Relaxed structures: Immm Rb2PtS2(001) on Pnma CsPbBr3(010)

5 cells of Rb2PtS2(001) on 2 of CsPbBr3(010), with [110] along [001]; the film is strained by +3.6% and −2.3% in the plane and +0.2% along its normal. The learned potential PET-MAD placed the film on the substrate, for up to three pairs of terminations. DFT then relaxed up to 6 Å on each side of the interface, with the rest of the substrate held and the rest of the film rigid, and the same atoms of each slab alone.

The interface (48 Br, 16 Cs, 16 Pb, 25 Pt, 50 Rb and 50 S atoms), relaxed in r2SCAN+rVV10:
205
Lattice="7.9385 0 0 0 16.858 0 0 0 60.48" pbc="T T F"
Br 0.334 0.029 7.05
Br 0.334 8.458 7.05
Br 3.622 4.257 7.055
Br 3.622 12.686 7.055
Cs 7.91 3.66 7.337
Cs 4.011 7.874 7.337
Cs 7.91 12.089 7.337
Cs 4.011 16.303 7.337
Br 5.485 1.664 9.656
Br 6.424 5.88 9.659
Br 5.485 10.093 9.656
Br 6.424 14.309 9.659
Pb 3.96 4.213 9.977
Pb 0.011 8.424 9.973
Pb 3.96 12.642 9.977
Pb 0.011 16.853 9.973
Br 1.503 2.573 10.446
Br 2.468 6.785 10.446
Br 1.503 11.002 10.446
Br 2.468 15.214 10.446
Cs 3.791 0.582 13.009
Br 4.482 4.184 13.009
Cs 0.179 4.796 13.009
Br 7.426 8.398 13.009
Cs 3.791 9.011 13.009
Br 4.482 12.613 13.009
Cs 0.179 13.225 13.009
Br 7.426 16.827 13.009
Br 1.507 2.561 15.54
Br 2.463 6.776 15.54
Br 1.507 10.99 15.54
Br 2.463 15.204 15.54
Pb 0 0 15.948
Pb 3.969 4.215 15.948
Pb 0 8.429 15.948
Pb 3.969 12.643 15.948
Br 5.476 1.653 16.356
Br 6.432 5.868 16.356
Br 5.476 10.083 16.356
Br 6.432 14.297 16.356
Br 0.513 0.031 18.887
Cs 7.76 3.633 18.887
Br 3.457 4.245 18.887
Cs 4.148 7.847 18.887
Br 0.513 8.46 18.887
Cs 7.76 12.062 18.887
Br 3.457 12.674 18.887
Cs 4.148 16.276 18.887
Br 5.476 1.653 21.418
Br 6.432 5.868 21.418
Br 5.476 10.083 21.418
Br 6.432 14.297 21.418
Pb 0 0 21.826
Pb 3.969 4.215 21.826
Pb 0 8.429 21.826
Pb 3.969 12.643 21.826
Br 1.507 2.561 22.235
Br 2.463 6.776 22.235
Br 1.507 10.99 22.235
Br 2.463 15.204 22.235
Br 5.401 3.363 24.471
Cs 3.729 9.262 24.727
Cs 0.522 5.117 24.823
Br 7.537 8.567 24.769
Br 4.2 12.826 24.786
Br 7.589 16.436 24.941
Cs 3.942 16.715 24.924
Cs 7.858 12.495 25.136
Pb 4.449 3.998 26.937
Br 1.758 2.412 27.146
Br 3.053 6.682 27.369
Br 5.468 10.503 27.72
Br 2.378 15.06 27.724
Pb 7.82 16.856 27.66
Br 5.307 1.46 28.117
Br 6.793 5.289 28.144
Br 6.327 14.324 28.057
Br 1.688 10.895 28.162
Pb 3.903 12.575 28.998
Pb 1.237 7.555 29.679
Rb 5.287 7.851 29.676
Rb 2.702 0.669 30.092
Rb 7.203 11.081 30.333
Rb 4.229 4.056 30.355
Rb 0.723 14.266 30.406
S 2.913 6.941 31.802
S 7.713 0.184 31.99
Pt 0.752 5.861 32.048
Pt 2.328 9.288 32.025
S 4.462 10.261 31.991
Pt 3.952 12.624 31.999
S 1.348 3.587 32.058
S 0.123 8.268 32.144
S 6.084 13.634 32.138
Pt 5.578 15.986 32.129
S 5.036 1.457 32.24
Pt 7.16 2.503 32.152
S 1.808 11.592 32.211
S 3.426 14.952 32.152
S 6.614 4.847 32.311
Rb 2.345 0.816 33.923
Rb 5.466 7.537 33.92
Rb 3.985 4.107 34.009
Rb 7.065 10.962 33.993
Rb 0.747 14.352 33.988
Rb 6.373 0.779 35.113
Rb 1.562 7.535 35.092
Rb 3.175 10.948 35.14
Rb 4.743 14.34 35.124
Rb 0.016 4.112 35.169
S 3.724 0.151 36.989
S 1.023 1.465 36.988
Pt 3.168 2.493 36.988
S 5.311 3.522 36.989
S 2.611 4.837 36.988
Pt 4.755 5.864 36.988
S 6.899 6.894 36.989
S 4.198 8.208 36.988
Pt 6.343 9.236 36.988
S 0.548 10.266 36.989
S 5.786 11.58 36.988
Pt 7.931 12.608 36.988
S 2.136 13.637 36.989
S 7.374 14.951 36.988
Pt 1.58 15.979 36.988
Rb 6.342 0.81 38.869
Rb 7.93 4.181 38.869
Rb 1.579 7.553 38.869
Rb 3.167 10.925 38.869
Rb 4.755 14.296 38.869
Rb 2.373 0.811 40.013
Rb 3.961 4.183 40.013
Rb 5.549 7.555 40.013
Rb 7.136 10.926 40.013
Rb 0.785 14.298 40.013
S 7.693 0.151 41.893
S 4.992 1.465 41.892
Pt 7.137 2.493 41.891
S 1.342 3.522 41.893
S 6.58 4.837 41.892
Pt 0.786 5.864 41.891
S 2.93 6.894 41.893
S 0.229 8.208 41.892
Pt 2.374 9.236 41.891
S 4.518 10.266 41.893
S 1.817 11.58 41.892
Pt 3.962 12.608 41.891
S 6.105 13.637 41.893
S 3.404 14.951 41.892
Pt 5.549 15.979 41.891
Rb 2.373 0.81 43.772
Rb 3.961 4.181 43.772
Rb 5.548 7.553 43.772
Rb 7.136 10.925 43.772
Rb 0.785 14.296 43.772
Rb 6.343 0.811 44.916
Rb 7.93 4.183 44.916
Rb 1.579 7.555 44.916
Rb 3.167 10.926 44.916
Rb 4.755 14.298 44.916
S 3.724 0.151 46.797
S 1.023 1.465 46.795
Pt 3.168 2.493 46.795
S 5.311 3.522 46.797
S 2.611 4.837 46.795
Pt 4.755 5.864 46.795
S 6.899 6.894 46.797
S 4.198 8.208 46.795
Pt 6.343 9.236 46.795
S 0.548 10.266 46.797
S 5.786 11.58 46.795
Pt 7.931 12.608 46.795
S 2.136 13.637 46.797
S 7.374 14.951 46.795
Pt 1.58 15.979 46.795
Rb 6.344 0.807 48.696
Rb 7.931 4.179 48.696
Rb 1.581 7.55 48.696
Rb 3.168 10.922 48.696
Rb 4.756 14.293 48.696
Rb 2.368 0.812 49.781
Rb 3.956 4.184 49.781
Rb 5.544 7.556 49.781
Rb 7.131 10.927 49.781
Rb 0.781 14.299 49.781
S 7.689 0.15 51.742
S 4.993 1.462 51.731
Pt 7.135 2.491 51.733
S 1.338 3.522 51.742
S 6.581 4.834 51.731
Pt 0.784 5.863 51.733
S 2.926 6.893 51.742
S 0.23 8.205 51.731
Pt 2.371 9.234 51.733
S 4.514 10.265 51.742
S 1.818 11.577 51.731
Pt 3.959 12.606 51.733
S 6.101 13.637 51.742
S 3.406 14.948 51.731
Pt 5.547 15.977 51.733
Rb 2.377 0.805 53.406
Rb 3.965 4.177 53.406
Rb 5.553 7.548 53.406
Rb 7.14 10.92 53.406
Rb 0.79 14.292 53.406

The strained slab of Immm Rb2PtS2(001) alone (25 Pt, 50 Rb and 50 S atoms), relaxed in r2SCAN+rVV10:
125
Lattice="7.9385 0 0 0 16.858 0 0 0 38.4" pbc="T T F"
Rb 2.385 0.81 7.731
Rb 3.973 4.182 7.732
Rb 5.561 7.551 7.731
Rb 7.146 10.926 7.732
Rb 0.801 14.291 7.733
Pt 7.147 2.495 9.345
Pt 0.796 5.866 9.345
Pt 2.384 9.238 9.345
Pt 3.971 12.61 9.345
Pt 5.56 15.982 9.345
S 7.699 0.152 9.354
S 5.008 1.466 9.357
S 1.349 3.524 9.355
S 6.595 4.838 9.358
S 2.935 6.896 9.355
S 0.244 8.21 9.357
S 4.523 10.267 9.355
S 1.832 11.581 9.358
S 6.111 13.639 9.355
S 3.42 14.953 9.358
Rb 2.382 0.814 11.312
Rb 3.971 4.182 11.312
Rb 5.559 7.552 11.312
Rb 7.146 10.924 11.312
Rb 0.796 14.299 11.312
Rb 6.353 0.806 12.379
Rb 0.002 4.179 12.38
Rb 1.59 7.552 12.379
Rb 3.178 10.923 12.38
Rb 4.765 14.295 12.38
S 3.734 0.152 14.291
S 1.033 1.466 14.289
Pt 3.178 2.494 14.289
S 5.322 3.524 14.291
S 2.621 4.838 14.289
Pt 4.766 5.866 14.289
S 6.909 6.895 14.291
S 4.208 8.21 14.289
Pt 6.353 9.237 14.289
S 0.558 10.267 14.291
S 5.796 11.581 14.289
Pt 0.003 12.609 14.289
S 2.146 13.639 14.291
S 7.384 14.953 14.289
Pt 1.59 15.981 14.289
Rb 6.353 0.811 16.17
Rb 0.002 4.183 16.17
Rb 1.589 7.554 16.17
Rb 3.177 10.926 16.17
Rb 4.765 14.297 16.17
Rb 2.383 0.813 17.314
Rb 3.971 4.184 17.314
Rb 5.559 7.556 17.314
Rb 7.146 10.928 17.314
Rb 0.796 14.299 17.314
S 7.703 0.152 19.194
S 5.002 1.466 19.193
Pt 7.147 2.494 19.193
S 1.352 3.524 19.194
S 6.59 4.838 19.193
Pt 0.796 5.866 19.193
S 2.94 6.895 19.194
S 0.239 8.21 19.193
Pt 2.384 9.237 19.193
S 4.528 10.267 19.194
S 1.827 11.581 19.193
Pt 3.972 12.609 19.193
S 6.115 13.639 19.194
S 3.414 14.953 19.193
Pt 5.559 15.981 19.193
Rb 2.383 0.811 21.074
Rb 3.971 4.183 21.074
Rb 5.559 7.554 21.074
Rb 7.146 10.926 21.074
Rb 0.795 14.297 21.074
Rb 6.353 0.813 22.218
Rb 0.002 4.184 22.218
Rb 1.589 7.556 22.218
Rb 3.177 10.928 22.218
Rb 4.765 14.299 22.218
S 3.734 0.152 24.098
S 1.033 1.466 24.097
Pt 3.178 2.494 24.096
S 5.322 3.524 24.098
S 2.621 4.838 24.097
Pt 4.766 5.866 24.096
S 6.909 6.895 24.098
S 4.208 8.21 24.097
Pt 6.353 9.237 24.096
S 0.558 10.267 24.098
S 5.796 11.581 24.097
Pt 0.003 12.609 24.096
S 2.146 13.639 24.098
S 7.384 14.953 24.097
Pt 1.59 15.981 24.096
Rb 6.354 0.808 25.998
Rb 0.003 4.18 25.998
Rb 1.591 7.552 25.998
Rb 3.178 10.923 25.998
Rb 4.766 14.295 25.998
Rb 2.378 0.814 27.082
Rb 3.966 4.185 27.082
Rb 5.554 7.557 27.082
Rb 7.141 10.928 27.082
Rb 0.791 14.3 27.082
S 7.699 0.151 29.044
S 5.003 1.463 29.033
Pt 7.145 2.492 29.034
S 1.348 3.523 29.044
S 6.591 4.835 29.033
Pt 0.794 5.864 29.034
S 2.936 6.895 29.044
S 0.24 8.207 29.033
Pt 2.381 9.236 29.034
S 4.524 10.266 29.044
S 1.828 11.578 29.033
Pt 3.969 12.607 29.034
S 6.111 13.638 29.044
S 3.416 14.95 29.033
Pt 5.557 15.979 29.034
Rb 2.387 0.807 30.708
Rb 3.975 4.178 30.708
Rb 5.563 7.55 30.708
Rb 7.151 10.921 30.708
Rb 0.8 14.293 30.708

The interface (48 Br, 16 Cs, 16 Pb, 25 Pt, 50 Rb and 50 S atoms), relaxed in r2SCAN+rVV10:
205
Lattice="7.9385 0 0 0 16.858 0 0 0 60.48" pbc="T T F"
Br 1.505 2.503 7.201
Br 2.477 6.724 7.201
Br 1.505 10.932 7.201
Br 2.477 15.153 7.201
Pb 3.928 4.142 7.424
Pb 0.044 8.354 7.424
Pb 3.928 12.571 7.424
Pb 0.044 16.783 7.424
Br 5.606 1.722 7.982
Br 6.309 5.936 7.989
Br 5.606 10.151 7.982
Br 6.309 14.365 7.989
Br 0.515 0.004 10.25
Br 0.515 8.433 10.25
Cs 7.768 3.653 10.3
Br 3.457 4.221 10.254
Cs 4.153 7.87 10.299
Cs 7.768 12.082 10.3
Br 3.457 12.65 10.254
Cs 4.153 16.299 10.299
Br 5.476 1.653 12.846
Br 6.432 5.868 12.846
Br 5.476 10.083 12.846
Br 6.432 14.297 12.846
Pb 0 0 13.254
Pb 3.969 4.215 13.254
Pb 0 8.429 13.254
Pb 3.969 12.643 13.254
Br 1.507 2.561 13.663
Br 2.463 6.776 13.663
Br 1.507 10.99 13.663
Br 2.463 15.204 13.663
Cs 3.791 0.582 16.194
Br 4.482 4.184 16.194
Cs 0.179 4.796 16.194
Br 7.426 8.398 16.194
Cs 3.791 9.011 16.194
Br 4.482 12.613 16.194
Cs 0.179 13.225 16.194
Br 7.426 16.827 16.194
Br 1.507 2.561 18.725
Br 2.463 6.776 18.725
Br 1.507 10.99 18.725
Br 2.463 15.204 18.725
Pb 0 0 19.133
Pb 3.969 4.215 19.133
Pb 0 8.429 19.133
Pb 3.969 12.643 19.133
Br 5.476 1.653 19.541
Br 6.432 5.868 19.541
Br 5.476 10.083 19.541
Br 6.432 14.297 19.541
Br 0.513 0.031 22.072
Cs 7.76 3.633 22.072
Br 3.457 4.245 22.072
Cs 4.148 7.847 22.072
Br 0.513 8.46 22.072
Cs 7.76 12.062 22.072
Br 3.457 12.674 22.072
Cs 4.148 16.276 22.072
Br 6.351 6.067 24.29
Br 5.925 1.785 24.466
Br 5.477 10.072 24.62
Br 6.258 14.158 24.759
Pb 4.086 4.181 24.974
Br 2.04 1.988 25.105
Pb 0.05 8.515 25.085
Pb 0.026 16.597 25.071
Br 2.38 6.572 25.331
Pb 3.855 12.467 25.421
Br 2.537 15.088 26.547
Cs 7.842 4.106 26.723
Br 1.539 10.726 26.747
Br 7.363 7.426 27.697
Br 6.863 0.247 27.771
Br 4.484 4.272 27.947
Br 4.957 11.989 27.965
Cs 4.067 8.142 28.439
Cs 7.835 13.74 28.498
Cs 2.107 1.487 28.784
Rb 4.393 15.207 29.861
Rb 0.735 8.973 30.187
Rb 5.66 2.057 30.279
Rb 7.152 5.439 30.318
Rb 2.656 12.02 30.266
S 0.397 2.66 31.819
S 1.526 14.849 31.791
Pt 0.942 0.314 31.885
Pt 2.53 3.692 31.927
S 1.969 6.028 31.878
S 3.546 9.398 31.874
Pt 5.692 10.451 31.935
S 7.838 11.492 31.944
Pt 7.304 13.82 31.929
S 6.743 16.151 31.898
S 3.097 1.33 31.992
Pt 4.101 7.058 31.952
S 6.234 8.11 31.968
S 5.166 12.797 32.016
S 4.648 4.727 32.082
Rb 5.729 2.013 33.85
Rb 0.954 8.746 33.826
Rb 4.114 15.507 33.782
Rb 7.312 5.391 33.859
Rb 2.523 12.143 33.85
Rb 1.735 2.032 34.932
Rb 4.903 8.777 34.941
Rb 0.161 15.5 34.914
Rb 3.305 5.411 34.976
Rb 6.505 12.126 34.97
Pt 4.913 0.337 36.835
S 7.056 1.367 36.837
S 4.356 2.681 36.836
Pt 6.5 3.709 36.835
S 0.706 4.738 36.837
S 5.943 6.053 36.836
Pt 0.15 7.08 36.835
S 2.293 8.11 36.837
S 7.531 9.424 36.836
Pt 1.737 10.452 36.835
S 3.881 11.482 36.837
S 1.18 12.796 36.836
Pt 3.325 13.824 36.835
S 5.469 14.853 36.837
S 2.768 16.167 36.836
Rb 1.737 2.026 38.716
Rb 3.324 5.397 38.716
Rb 4.912 8.769 38.716
Rb 6.5 12.14 38.716
Rb 0.149 15.512 38.716
Rb 5.706 2.027 39.861
Rb 7.294 5.399 39.861
Rb 0.943 8.771 39.861
Rb 2.53 12.142 39.861
Rb 4.118 15.514 39.861
Pt 0.944 0.337 41.739
S 3.087 1.367 41.741
S 0.386 2.681 41.739
Pt 2.531 3.709 41.739
S 4.675 4.738 41.741
S 1.974 6.053 41.739
Pt 4.119 7.08 41.739
S 6.263 8.11 41.741
S 3.562 9.424 41.739
Pt 5.707 10.452 41.739
S 7.85 11.482 41.741
S 5.149 12.796 41.739
Pt 7.294 13.824 41.739
S 1.5 14.853 41.741
S 6.737 16.167 41.739
Rb 5.706 2.026 43.62
Rb 7.293 5.397 43.62
Rb 0.943 8.769 43.62
Rb 2.53 12.14 43.62
Rb 4.118 15.512 43.62
Rb 1.737 2.027 44.764
Rb 3.324 5.399 44.764
Rb 4.912 8.771 44.764
Rb 6.5 12.142 44.764
Rb 0.149 15.514 44.764
Pt 4.913 0.337 46.643
S 7.056 1.367 46.644
S 4.356 2.681 46.643
Pt 6.5 3.709 46.643
S 0.706 4.738 46.644
S 5.943 6.053 46.643
Pt 0.15 7.08 46.643
S 2.293 8.11 46.644
S 7.531 9.424 46.643
Pt 1.737 10.452 46.643
S 3.881 11.482 46.644
S 1.18 12.796 46.643
Pt 3.325 13.824 46.643
S 5.469 14.853 46.644
S 2.768 16.167 46.643
Rb 1.738 2.023 48.544
Rb 3.326 5.395 48.544
Rb 4.913 8.766 48.544
Rb 6.501 12.138 48.544
Rb 0.15 15.509 48.544
Rb 5.701 2.028 49.629
Rb 7.289 5.4 49.629
Rb 0.938 8.771 49.629
Rb 2.526 12.143 49.629
Rb 4.113 15.515 49.629
Pt 0.941 0.336 51.581
S 3.083 1.366 51.59
S 0.388 2.678 51.579
Pt 2.529 3.707 51.581
S 4.671 4.738 51.59
S 1.975 6.05 51.579
Pt 4.116 7.079 51.581
S 6.259 8.109 51.59
S 3.563 9.421 51.579
Pt 5.704 10.45 51.581
S 7.846 11.481 51.59
S 5.151 12.793 51.579
Pt 7.292 13.822 51.581
S 1.496 14.852 51.59
S 6.738 16.164 51.579
Rb 5.71 2.021 53.254
Rb 7.298 5.393 53.254
Rb 0.947 8.764 53.254
Rb 2.535 12.136 53.254
Rb 4.122 15.508 53.254
